Relaxed surfaces of Ba4Ru6O19 (I23)

Miller indices refer to the conventional cell with roughly a = 9.3 Å. A slab's termination, or an adsorbate's site, needn't be the most stable one. Unless it was free, the lattice is the bulk crystal's, which may come from another functional.

A (100) slab (8 Ba, 38 O and 12 Ru atoms), relaxed in RPBE:
58
Lattice="9.584 0 0 0 9.584 0 0 0 26.2518" pbc="T T F"
O 0.003 3.304 7.981
O 9.581 6.28 7.981
Ru 0 4.792 8.947
O 1.924 4.749 9.252
O 7.66 4.835 9.252
O 4.792 4.792 9.362
Ba 1.419 1.597 9.456
Ba 8.165 7.987 9.456
O 3.555 0.031 10.531
O 6.029 9.553 10.531
O 6.217 2.755 10.579
Ru 6.304 4.736 10.573
Ru 3.28 4.848 10.573
O 3.367 6.829 10.579
O 3.367 2.8 10.729
O 0.033 3.525 10.676
O 9.551 6.059 10.676
O 6.217 6.784 10.729
O 0 0 10.759
Ru 4.812 1.527 10.913
Ru 4.772 8.057 10.913
O 4.792 4.792 11.906
O 7.606 4.649 12.145
Ru 0 4.792 12.097
O 1.978 4.935 12.145
Ba 8.055 1.475 12.312
Ba 1.529 8.109 12.312
O 4.948 1.459 12.753
O 4.636 8.125 12.753
O 0.156 3.333 13.499
O 9.428 6.251 13.499
Ba 3.264 3.317 13.94
Ba 6.32 6.267 13.94
O 2.814 0.144 14.107
O 6.77 9.44 14.107
Ru 4.792 0 14.155
O 0 0 14.346
Ru 0.02 3.265 15.338
Ru 9.564 6.319 15.338
O 8.159 1.992 15.523
O 4.792 4.792 15.493
O 1.425 7.592 15.523
O 4.825 1.267 15.575
O 4.759 8.317 15.575
Ru 1.512 0.056 15.679
O 1.425 2.037 15.673
O 1.237 4.823 15.721
O 8.347 4.761 15.721
O 8.159 7.547 15.673
Ru 8.072 9.528 15.679
Ba 6.211 3.194 16.796
Ba 3.373 6.39 16.796
O 0 0 16.89
O 6.716 0.043 17
O 2.868 9.541 17
Ru 4.792 0 17.305
O 4.795 1.488 18.271
O 4.788 8.096 18.271

A (100) slab with OH added as an adsorbate (8 Ba, 1 H, 39 O and 12 Ru atoms, net moment 0.9 μB), relaxed in RPBE with the first 29 atoms held:
60
Lattice="9.584 0 0 0 9.584 0 0 0 26.2518" pbc="T T F"
O 0.003 3.304 6.731
O 9.581 6.28 6.731
Ru 0 4.792 7.697
O 1.924 4.749 8.002
O 7.66 4.835 8.002
O 4.792 4.792 8.112
Ba 1.419 1.597 8.206
Ba 8.165 7.987 8.206
O 3.555 0.031 9.281
O 6.217 2.755 9.329
Ru 6.304 4.736 9.323
Ru 3.28 4.848 9.323
O 3.367 6.829 9.329
O 6.029 9.553 9.281
O 0.033 3.524 9.426
O 9.551 6.06 9.426
O 0 0 9.509
O 3.368 2.8 9.479
O 6.216 6.784 9.479
Ru 4.812 1.527 9.663
Ru 4.772 8.057 9.663
O 4.792 4.792 10.656
Ru 0 4.792 10.847
O 7.606 4.649 10.895
O 1.978 4.935 10.895
Ba 8.055 1.475 11.062
Ba 1.529 8.109 11.062
O 4.948 1.459 11.502
O 4.636 8.125 11.502
O 0.168 3.212 12.158
O 9.434 6.048 12.351
Ba 3.364 3.4 12.728
Ba 6.383 6.315 12.739
O 2.846 0.198 12.821
O 6.793 9.386 12.82
Ru 4.8 0.008 12.898
O 0.056 0.021 13.047
Ru 0.106 3.217 13.979
O 1.579 7.596 14.022
O 8.215 1.927 14.182
O 1.407 4.738 14.225
Ru 0.137 6.292 14.229
O 4.879 1.27 14.31
O 4.922 4.805 14.299
O 4.773 8.332 14.313
Ru 1.553 0.015 14.371
O 1.49 2.068 14.448
O 8.293 7.563 14.376
Ru 8.093 9.511 14.374
O 8.548 4.598 14.614
Ba 6.328 3.191 15.579
Ba 3.295 6.362 15.619
O 0.06 9.516 15.57
O 6.765 0.045 15.715
O 2.903 9.526 15.715
Ru 4.815 9.577 16.032
O 0.528 6.33 16.216
H 0.129 7.156 16.549
O 4.83 1.478 16.994
O 4.841 8.096 16.998

A (100) slab with O2H added as an adsorbate (8 Ba, 1 H, 40 O and 12 Ru atoms, net moment 1.3 μB), relaxed in RPBE with the first 29 atoms held:
61
Lattice="9.584 0 0 0 9.584 0 0 0 26.2518" pbc="T T F"
O 0.003 3.304 6.731
O 9.581 6.28 6.731
Ru 0 4.792 7.697
O 1.924 4.749 8.002
O 7.66 4.835 8.002
O 4.792 4.792 8.112
Ba 1.419 1.597 8.206
Ba 8.165 7.987 8.206
O 3.555 0.031 9.281
O 6.217 2.755 9.329
Ru 6.304 4.736 9.323
Ru 3.28 4.848 9.323
O 3.367 6.829 9.329
O 6.029 9.553 9.281
O 0.033 3.524 9.426
O 9.551 6.06 9.426
O 0 0 9.509
O 3.368 2.8 9.479
O 6.216 6.784 9.479
Ru 4.812 1.527 9.663
Ru 4.772 8.057 9.663
O 4.792 4.792 10.656
Ru 0 4.792 10.847
O 7.606 4.649 10.895
O 1.978 4.935 10.895
Ba 8.055 1.475 11.062
Ba 1.529 8.109 11.062
O 4.948 1.459 11.502
O 4.636 8.125 11.502
O 0.155 3.212 12.147
O 9.44 6.082 12.351
Ba 3.369 3.402 12.73
Ba 6.379 6.31 12.732
O 2.841 0.188 12.818
O 6.789 9.379 12.816
Ru 4.799 0.004 12.897
O 0.058 0.002 13.059
Ru 0.102 3.213 13.969
O 1.564 7.6 14.129
O 8.22 1.91 14.173
O 1.394 4.726 14.194
Ru 0.118 6.288 14.246
O 4.878 1.271 14.302
O 4.931 4.801 14.304
O 4.763 8.33 14.314
Ru 1.557 0.024 14.364
O 1.49 2.068 14.439
O 8.284 7.568 14.383
Ru 8.077 9.503 14.367
O 8.542 4.587 14.612
Ba 6.342 3.182 15.581
O 0.052 9.519 15.587
O 6.756 0.05 15.712
Ba 3.315 6.336 15.654
O 2.908 9.56 15.708
Ru 4.806 0.003 16.032
O 0.45 6.169 16.215
H 0.371 8.124 16.495
O 4.829 1.49 16.989
O 0.773 7.344 16.996
O 4.836 8.106 16.993

A (100) slab with O2H added as an adsorbate (8 Ba, 1 H, 40 O and 12 Ru atoms, net moment 0.9 μB), relaxed in RPBE with the first 29 atoms held:
61
Lattice="9.584 0 0 0 9.584 0 0 0 26.2518" pbc="T T F"
O 0.003 3.304 6.731
O 9.581 6.28 6.731
Ru 0 4.792 7.697
O 1.924 4.749 8.002
O 7.66 4.835 8.002
O 4.792 4.792 8.112
Ba 1.419 1.597 8.206
Ba 8.165 7.987 8.206
O 3.555 0.031 9.281
O 6.217 2.755 9.329
Ru 6.304 4.736 9.323
Ru 3.28 4.848 9.323
O 3.367 6.829 9.329
O 6.029 9.553 9.281
O 0.033 3.524 9.426
O 9.551 6.06 9.426
O 0 0 9.509
O 3.368 2.8 9.479
O 6.216 6.784 9.479
Ru 4.812 1.527 9.663
Ru 4.772 8.057 9.663
O 4.792 4.792 10.656
Ru 0 4.792 10.847
O 7.606 4.649 10.895
O 1.978 4.935 10.895
Ba 8.055 1.475 11.062
Ba 1.529 8.109 11.062
O 4.948 1.459 11.502
O 4.636 8.125 11.502
O 0.183 3.196 12.136
O 9.46 6.054 12.353
Ba 3.362 3.399 12.725
Ba 6.387 6.316 12.728
O 2.837 0.183 12.825
O 6.786 9.386 12.816
Ru 4.79 0.008 12.898
O 0.05 9.577 13.05
Ru 0.104 3.214 13.96
O 8.206 1.934 14.149
O 1.563 7.591 14.098
O 1.405 4.731 14.218
Ru 0.111 6.287 14.227
O 4.87 1.272 14.31
O 4.922 4.819 14.311
O 4.764 8.331 14.316
Ru 1.544 0.01 14.386
O 1.484 2.061 14.431
O 8.249 7.562 14.394
Ru 8.081 9.522 14.363
O 8.517 4.602 14.543
Ba 6.347 3.193 15.588
Ba 3.35 6.355 15.607
O 0.038 9.547 15.564
O 6.761 0.061 15.715
O 2.897 9.542 15.724
Ru 4.803 0.008 16.033
O 0.395 6.229 16.196
H 8.41 7.21 16.637
O 4.827 1.493 16.994
O 8.827 6.413 17.038
O 4.848 8.106 16.993
